Relaxed structures: I4/mmm La2BiO2(101) on I4/mcm Co2B(110)

2 cells of La2BiO2(101) on 4 of Co2B(110), with [010] along [1-1-1]; the film is strained by +2.0% and −3.1% in the plane and +0.9% along its normal. The learned potential PET-MAD placed the film on the substrate, for up to three pairs of terminations. DFT then relaxed up to 6 Å on each side of the interface, with the rest of the substrate held and the rest of the film rigid, and the same atoms of each slab alone.

The interface (32 B, 6 Bi, 64 Co, 12 La and 12 O atoms), relaxed in r2SCAN+rVV10:
126
Lattice="4.0712 0 0 0.7043 14.4869 0 0 0 38.4" pbc="T T F"
Co 3.694 2.716 6.665
Co 1.835 6.338 6.665
Co 4.046 9.96 6.665
Co 2.187 13.582 6.665
B 0.553 0.905 7.231
B 1.659 2.716 7.231
B 2.765 4.527 7.231
B 3.87 6.338 7.231
B 0.905 8.149 7.231
B 2.011 9.96 7.231
B 3.117 11.771 7.231
B 4.223 13.582 7.231
Co 2.588 0.905 7.798
Co 0.729 4.527 7.798
Co 2.941 8.149 7.798
Co 1.081 11.771 7.798
Co 0.622 2.106 8.969
Co 2.695 3.326 8.969
Co 2.834 5.728 8.969
Co 0.836 6.948 8.969
Co 0.974 9.35 8.969
Co 3.047 10.57 8.969
Co 3.186 12.971 8.969
Co 1.188 14.192 8.969
Co 2.588 0.905 10.139
Co 0.729 4.527 10.139
Co 2.941 8.149 10.139
Co 1.081 11.771 10.139
B 0.553 0.905 10.706
B 1.659 2.716 10.706
B 2.765 4.527 10.706
B 3.87 6.338 10.706
B 0.905 8.149 10.706
B 2.011 9.96 10.706
B 3.117 11.771 10.706
B 4.223 13.582 10.706
Co 3.694 2.716 11.273
Co 1.835 6.338 11.273
Co 4.046 9.96 11.273
Co 2.187 13.582 11.273
Co 3.588 0.295 12.443
Co 1.589 1.516 12.443
Co 1.728 3.917 12.443
Co 3.801 5.137 12.443
Co 3.94 7.539 12.443
Co 1.942 8.759 12.443
Co 2.08 11.161 12.443
Co 4.153 12.381 12.443
Co 3.694 2.716 13.614
Co 1.835 6.338 13.614
Co 4.046 9.96 13.614
Co 2.187 13.582 13.614
B 0.553 0.905 14.181
B 1.659 2.716 14.181
B 2.765 4.527 14.181
B 3.87 6.338 14.181
B 0.905 8.149 14.181
B 2.011 9.96 14.181
B 3.117 11.771 14.181
B 4.223 13.582 14.181
Co 2.591 0.905 14.726
Co 0.728 4.529 14.727
Co 1.084 11.765 14.745
Co 2.941 8.156 14.761
Co 0.627 2.105 15.903
Co 2.693 3.327 15.904
Co 2.82 5.739 15.901
Co 0.827 6.97 15.937
Co 3.187 12.97 15.915
Co 1.194 14.186 15.905
Co 0.976 9.361 15.957
Co 3.043 10.565 15.956
Co 2.616 0.928 17.029
Co 0.718 4.495 17.029
Co 2.968 8.171 17.114
Co 1.083 11.758 17.083
B 0.565 0.907 17.601
B 1.657 2.694 17.595
B 2.764 4.55 17.593
B 3.83 6.278 17.636
B 4.233 13.601 17.637
B 0.974 8.248 17.749
B 3.151 11.81 17.666
B 1.981 9.896 17.75
Co 1.794 6.348 18.176
Co 2.198 13.62 18.177
Co 3.695 2.704 18.364
Co 4.034 9.984 18.356
Co 3.588 0.364 19.345
Co 1.576 1.522 19.331
Co 1.734 3.86 19.287
Co 3.794 5.057 19.307
Co 3.891 7.534 19.294
Co 2.093 11.217 19.287
Co 4.185 12.444 19.357
Co 1.951 8.81 19.628
Bi 1.787 6.114 20.779
Bi 2.162 13.519 20.896
O 1.932 9.29 21.669
La 3.977 10.377 21.944
O 3.425 2.061 22.211
La 1.368 3.059 22.304
La 3.443 0.301 23.638
La 1.902 7.715 23.619
O 3.935 8.824 23.821
O 1.413 1.423 24.02
Bi 2.006 11.998 24.745
Bi 3.745 4.922 24.782
O 3.477 0.952 25.939
O 1.856 8.244 25.902
La 1.441 2.134 26.238
La 3.9 9.412 26.216
La 1.813 6.377 27.388
La 4.201 13.621 27.388
O 1.464 0.288 27.808
O 3.852 7.531 27.808
Bi 3.639 3.577 29.121
Bi 1.956 10.82 29.121
O 1.805 6.99 29.756
O 4.193 14.233 29.756
La 1.458 0.883 30.023
La 3.845 8.126 30.023
La 1.794 5.399 31.303
La 4.181 12.642 31.303
O 3.828 6.408 31.709
O 2.144 13.651 31.709

The strained slab of I4/mmm La2BiO2(101) alone (6 Bi, 12 La and 12 O atoms), relaxed in r2SCAN+rVV10:
30
Lattice="4.0712 0 0 0.7043 14.4869 0 0 0 23.04" pbc="T T F"
Bi 3.719 5.679 6.563
Bi 2.036 12.923 6.562
O 3.542 1.921 6.682
O 1.859 9.165 6.682
La 1.513 2.92 6.866
La 3.901 10.164 6.866
La 3.498 0.41 8.431
La 1.814 7.654 8.431
O 1.479 1.611 8.77
O 3.867 8.855 8.77
Bi 3.716 4.848 9.435
Bi 2.032 12.091 9.435
O 3.508 1.026 10.744
O 1.825 8.27 10.744
La 1.475 2.193 11.043
La 3.863 9.436 11.043
La 1.816 6.426 12.156
La 4.204 13.67 12.156
O 1.466 0.337 12.575
O 3.854 7.58 12.575
Bi 3.642 3.626 13.889
Bi 1.958 10.869 13.889
O 1.808 7.039 14.524
O 4.196 14.282 14.524
La 1.46 0.932 14.791
La 3.848 8.175 14.791
La 1.796 5.447 16.071
La 4.184 12.691 16.071
O 3.83 6.457 16.477
O 2.147 13.7 16.477

The interface (32 B, 6 Bi, 64 Co, 12 La and 12 O atoms), relaxed in r2SCAN+rVV10:
126
Lattice="4.0712 0 0 0.7043 14.4869 0 0 0 38.4" pbc="T T F"
Co 3.694 2.716 7.077
Co 1.835 6.338 7.077
Co 4.046 9.96 7.077
Co 2.187 13.582 7.077
B 0.553 0.905 7.644
B 1.659 2.716 7.644
B 2.765 4.527 7.644
B 3.87 6.338 7.644
B 0.905 8.149 7.644
B 2.011 9.96 7.644
B 3.117 11.771 7.644
B 4.223 13.582 7.644
Co 2.588 0.905 8.21
Co 0.729 4.527 8.21
Co 2.941 8.149 8.21
Co 1.081 11.771 8.21
Co 0.622 2.106 9.381
Co 2.695 3.326 9.381
Co 2.834 5.728 9.381
Co 0.836 6.948 9.381
Co 0.974 9.35 9.381
Co 3.047 10.57 9.381
Co 3.186 12.971 9.381
Co 1.188 14.192 9.381
Co 2.588 0.905 10.551
Co 0.729 4.527 10.551
Co 2.941 8.149 10.551
Co 1.081 11.771 10.551
B 0.553 0.905 11.118
B 1.659 2.716 11.118
B 2.765 4.527 11.118
B 3.87 6.338 11.118
B 0.905 8.149 11.118
B 2.011 9.96 11.118
B 3.117 11.771 11.118
B 4.223 13.582 11.118
Co 3.694 2.716 11.685
Co 1.835 6.338 11.685
Co 4.046 9.96 11.685
Co 2.187 13.582 11.685
Co 3.588 0.295 12.855
Co 1.589 1.516 12.855
Co 1.728 3.917 12.855
Co 3.801 5.137 12.855
Co 3.94 7.539 12.855
Co 1.942 8.759 12.855
Co 2.08 11.161 12.855
Co 4.153 12.381 12.855
Co 3.694 2.716 14.026
Co 1.835 6.338 14.026
Co 4.046 9.96 14.026
Co 2.187 13.582 14.026
B 0.553 0.905 14.593
B 1.659 2.716 14.593
B 2.765 4.527 14.593
B 3.87 6.338 14.593
B 0.905 8.149 14.593
B 2.011 9.96 14.593
B 3.117 11.771 14.593
B 4.223 13.582 14.593
Co 2.945 8.15 15.144
Co 2.592 0.906 15.153
Co 0.732 4.523 15.158
Co 1.079 11.769 15.153
Co 0.637 2.117 16.328
Co 2.702 3.33 16.346
Co 2.843 5.725 16.323
Co 0.847 6.95 16.331
Co 0.976 9.356 16.324
Co 3.039 10.572 16.348
Co 3.164 12.976 16.319
Co 1.161 14.198 16.351
Co 2.615 0.903 17.494
Co 0.761 4.51 17.503
Co 2.984 8.154 17.458
Co 1.05 11.752 17.479
B 0.611 0.993 18.036
B 3.873 6.312 18.033
B 0.979 8.192 18.033
B 1.656 2.716 18.076
B 2.794 4.557 18.1
B 1.974 9.904 18.053
B 3.106 11.822 18.062
B 4.13 13.479 18.074
Co 1.872 6.369 18.645
Co 2.112 13.605 18.671
Co 3.675 2.722 18.801
Co 4.005 9.944 18.797
Co 1.991 11.141 19.636
Co 3.604 0.373 19.665
Co 3.937 5.166 19.68
Co 4.019 7.616 19.712
Co 1.605 1.524 19.786
Co 1.76 3.913 19.804
Co 1.971 8.769 19.797
Co 4.055 12.362 19.799
O 0.79 4.758 21.377
O 3.644 12.256 21.639
La 2.683 6.049 21.999
La 1.653 13.349 22.055
La 3.556 10.275 22.947
La 0.782 2.986 23
O 2.84 4.12 23.338
O 1.512 11.354 23.357
Bi 0.971 7.451 24.427
Bi 2.917 0.289 24.46
O 0.875 3.547 25.295
O 3.434 10.783 25.291
La 2.914 4.673 25.698
La 1.398 11.911 25.695
La 0.936 1.813 26.997
La 3.323 9.057 26.997
O 2.983 2.951 27.26
O 1.3 10.195 27.26
Bi 1.075 6.342 28.497
Bi 3.462 13.585 28.497
O 0.944 2.415 29.257
O 3.332 9.659 29.257
La 2.992 3.598 29.587
La 1.308 10.841 29.587
La 0.902 1.062 31.15
La 3.29 8.305 31.15
O 2.943 2.069 31.313
O 1.259 9.312 31.313
Bi 1.078 5.562 31.421
Bi 3.465 12.806 31.421

The strained slab of I4/mmm La2BiO2(101) alone (6 Bi, 12 La and 12 O atoms), relaxed in r2SCAN+rVV10:
30
Lattice="4.0712 0 0 0.7043 14.4869 0 0 0 23.04" pbc="T T F"
O 1 4.805 6.603
O 3.388 12.049 6.603
La 3.036 5.84 7.046
La 1.353 13.084 7.047
La 0.976 3.037 8.269
La 3.364 10.281 8.269
O 3.019 4.18 8.53
O 1.335 11.424 8.53
Bi 2.841 0.337 9.253
Bi 1.158 7.581 9.252
O 0.975 3.721 10.455
O 3.363 10.964 10.456
La 3.014 4.877 10.847
La 1.331 12.121 10.848
La 0.957 1.906 12.052
La 3.345 9.149 12.052
O 3.005 3.044 12.315
O 1.321 10.287 12.315
Bi 1.096 6.434 13.552
Bi 3.484 13.678 13.552
O 0.966 2.508 14.312
O 3.354 9.751 14.312
La 3.014 3.69 14.642
La 1.33 10.934 14.642
La 0.924 1.154 16.205
La 3.311 8.398 16.205
O 2.964 2.161 16.368
O 1.281 9.405 16.368
Bi 1.099 5.655 16.476
Bi 3.487 12.898 16.476

The interface (32 B, 6 Bi, 64 Co, 12 La and 12 O atoms), relaxed in r2SCAN+rVV10:
126
Lattice="4.0712 0 0 0.7043 14.4869 0 0 0 38.4" pbc="T T F"
Co 0.622 2.106 6.701
Co 2.695 3.326 6.701
Co 2.834 5.728 6.701
Co 0.836 6.948 6.701
Co 0.974 9.35 6.701
Co 3.047 10.57 6.701
Co 3.186 12.971 6.701
Co 1.188 14.192 6.701
Co 2.588 0.905 7.871
Co 0.729 4.527 7.871
Co 2.941 8.149 7.871
Co 1.081 11.771 7.871
B 0.553 0.905 8.438
B 1.659 2.716 8.438
B 2.765 4.527 8.438
B 3.87 6.338 8.438
B 0.905 8.149 8.438
B 2.011 9.96 8.438
B 3.117 11.771 8.438
B 4.223 13.582 8.438
Co 3.694 2.716 9.005
Co 1.835 6.338 9.005
Co 4.046 9.96 9.005
Co 2.187 13.582 9.005
Co 3.588 0.295 10.176
Co 1.589 1.516 10.176
Co 1.728 3.917 10.176
Co 3.801 5.137 10.176
Co 3.94 7.539 10.176
Co 1.942 8.759 10.176
Co 2.08 11.161 10.176
Co 4.153 12.381 10.176
Co 3.694 2.716 11.346
Co 1.835 6.338 11.346
Co 4.046 9.96 11.346
Co 2.187 13.582 11.346
B 0.553 0.905 11.913
B 1.659 2.716 11.913
B 2.765 4.527 11.913
B 3.87 6.338 11.913
B 0.905 8.149 11.913
B 2.011 9.96 11.913
B 3.117 11.771 11.913
B 4.223 13.582 11.913
Co 2.588 0.905 12.479
Co 0.729 4.527 12.479
Co 2.941 8.149 12.479
Co 1.081 11.771 12.479
Co 0.622 2.106 13.65
Co 2.695 3.326 13.65
Co 2.834 5.728 13.65
Co 0.836 6.948 13.65
Co 0.974 9.35 13.65
Co 3.047 10.57 13.65
Co 3.186 12.971 13.65
Co 1.188 14.192 13.65
Co 2.596 0.909 14.819
Co 0.713 4.52 14.817
Co 2.943 8.162 14.809
Co 1.088 11.787 14.819
B 0.549 0.905 15.415
B 1.649 2.705 15.392
B 2.753 4.524 15.389
B 3.861 6.325 15.373
B 0.92 8.169 15.374
B 2.015 9.967 15.383
B 3.125 11.785 15.38
B 4.232 13.62 15.417
Co 1.831 6.337 15.934
Co 3.688 2.71 15.992
Co 4.055 9.97 15.973
Co 2.192 13.607 15.982
Co 1.609 1.525 17.15
Co 1.69 3.913 17.111
Co 3.762 5.138 17.137
Co 3.943 7.556 17.059
Co 1.944 8.785 17.125
Co 2.095 11.177 17.1
Co 4.158 12.393 17.105
Co 3.619 0.32 17.237
Co 3.684 2.7 18.345
Co 1.872 6.32 18.256
Co 4.127 9.935 18.347
Co 2.208 13.665 18.327
B 3.981 6.492 18.794
B 0.85 8.082 18.806
B 1.627 2.728 18.882
B 2.628 4.302 18.899
B 2.133 10.082 18.883
B 3.137 11.736 18.892
B 4.143 13.491 18.858
B 0.671 1.088 18.958
Co 2.861 8.173 19.335
Co 1.114 11.79 19.302
Co 0.62 4.636 19.379
Co 2.698 0.876 19.715
Bi 2.716 5.851 20.945
Bi 1.36 13.633 21.036
O 2.677 1.87 21.68
La 0.632 2.929 21.878
La 3.103 10.38 21.892
O 1.062 9.369 21.95
La 2.688 0.356 23.548
La 1.028 7.689 23.462
O 0.66 1.526 23.811
O 3.076 8.803 23.806
Bi 2.935 4.836 24.642
Bi 1.248 12.119 24.677
O 2.705 1.016 25.814
O 1.032 8.241 25.787
La 0.671 2.192 26.098
La 3.069 9.42 26.066
La 1.019 6.427 27.276
La 3.407 13.671 27.276
O 0.669 0.338 27.696
O 3.057 7.581 27.696
Bi 2.845 3.627 29.01
Bi 1.161 10.87 29.01
O 1.011 7.04 29.645
O 3.399 14.283 29.645
La 0.663 0.933 29.911
La 3.051 8.176 29.911
La 0.999 5.449 31.192
La 3.387 12.692 31.192
O 3.033 6.458 31.598
O 1.35 13.701 31.598
